Relaxed surfaces of Te3Sc2Se2S2Y2 (P2/m)

Miller indices refer to the conventional cell with roughly a = 5.5 Å, b = 4.2 Å, c = 15.1 Å, beta = 93.8°. A slab's termination, or an adsorbate's site, needn't be the most stable one. Unless it was free, the lattice is the bulk crystal's, which may come from another functional.

A (001) slab (4 S, 4 Sc, 4 Se, 6 Te and 4 Y atoms), relaxed in r2SCAN with the first 8 atoms held:
22
Lattice="6.7853 0 0 1.8261 6.535 0 0 0 29.8847" pbc="T T F"
S 3.764 2.856 13.09
S 8.069 6.124 13.09
Y 1.612 1.223 13.542
Y 5.918 4.491 13.542
Te 7.156 2.856 15.796
Te 4.676 6.123 15.796
Y 1.609 1.221 18.05
Y 5.915 4.488 18.05
Te 5.919 4.491 8.001
Te 3.985 3.024 9.317
Te 7.854 5.96 9.315
Sc 5.002 1.221 11.451
Sc 2.523 4.489 11.451
Se 7.176 2.83 11.585
Se 4.657 6.15 11.585
S 8.068 6.122 18.308
S 3.76 2.853 18.746
Se 7.153 2.854 19.989
Se 4.674 6.121 19.989
Sc 5.145 1.032 20.058
Sc 2.379 4.678 20.058
Te 8.062 6.118 22.123

A (10-1) slab (4 S, 4 Sc, 4 Se, 6 Te and 4 Y atoms), relaxed in r2SCAN:
22
Lattice="4.1018 0 0 0 15.1347 0 0 0 24.2707" pbc="T T F"
S 0 9.944 7.682
Te 0 13.504 7.943
Sc 2.051 11.316 8.327
Se 2.051 2.371 8.522
Te 2.051 6.348 9.221
Y 0 4.046 9.326
Y 0 8.522 9.938
Te 0 14.274 10.586
Se 2.051 10.359 10.743
Sc 2.051 1.273 10.907
S 0 2.812 11.624
S 0 7.991 12.647
Sc 2.051 9.53 13.364
Se 2.051 0.444 13.527
Te 0 11.663 13.685
Y 0 2.281 14.333
Y 0 6.757 14.945
Te 2.051 4.454 15.049
Se 2.051 8.432 15.749
Sc 2.051 14.622 15.944
Te 0 12.434 16.327
S 0 0.859 16.588

A (001) slab (2 S, 2 Sc, 2 Se, 3 Te and 2 Y atoms), relaxed in r2SCAN:
11
Lattice="4.1018 0 0 0 5.4051 0 0 0 28.1774" pbc="T T F"
Te 0 0.679 7.593
Sc 2.051 0.679 9.747
Se 2.051 3.381 9.872
S 0 0.679 11.398
Y 0 3.382 11.835
Te 2.051 3.384 14.089
Y 0 3.386 16.343
S 0 0.683 16.779
Se 2.051 3.386 18.305
Sc 2.051 0.683 18.43
Te 0 0.683 20.585

A (101) slab (6 S, 6 Sc, 6 Se, 9 Te and 6 Y atoms), relaxed in r2SCAN with the first 11 atoms held:
33
Lattice="4.1018 0 0 0 16.0781 0 0 0 28.6591" pbc="T T F"
Se 2.051 11.871 12.553
S 0 4.447 13.017
Y 0 10.084 13.383
Sc 2.051 2.946 13.685
Te 0 14.855 13.722
Te 2.051 8.039 14.33
Te 0 1.223 14.937
Sc 2.051 13.132 14.974
Y 0 5.994 15.276
S 0 11.631 15.643
Se 2.051 4.207 16.106
Se 2.051 9.253 7.737
S 0 1.873 8.272
Te 0 12.329 8.462
Y 0 7.737 8.782
Sc 2.051 0.593 9.021
Te 2.051 5.5 9.246
Te 0 14.692 9.866
Sc 2.051 10.784 9.959
Y 0 3.541 10.381
S 0 9.335 10.817
Se 2.051 1.767 11.333
Se 2.051 14.311 17.326
S 0 6.744 17.842
Y 0 12.537 18.278
Sc 2.051 5.294 18.7
Te 0 1.386 18.793
Te 2.051 10.578 19.413
Sc 2.051 15.485 19.638
Y 0 8.341 19.877
Te 0 3.75 20.197
S 0 14.206 20.388
Se 2.051 6.825 20.922

A (100) slab (4 S, 4 Sc, 4 Se, 6 Te and 4 Y atoms), relaxed in r2SCAN with the first 10 atoms held:
22
Lattice="4.1018 0 0 0 14.6481 0 0 0 24.7459" pbc="T T F"
Sc 2.051 11.656 10.354
S 0 10.018 10.481
S 0 4.63 10.983
Sc 2.051 2.992 11.111
Te 0 0.949 11.714
Se 2.051 11.781 13.032
Y 0 9.819 13.215
Te 2.051 7.575 13.423
Y 0 5.331 13.631
Se 2.051 3.37 13.814
Te 2.051 6.996 7.551
Se 2.051 11.109 7.673
Y 0 9.302 8
Se 2.051 2.963 8.433
Y 0 4.808 8.403
Te 0 13.724 9.682
Sc 2.051 12.003 15.638
S 0 10.557 15.838
Sc 2.051 3.566 16.361
S 0 5.028 16.361
Te 0 13.63 16.889
Te 0 1.725 17.281
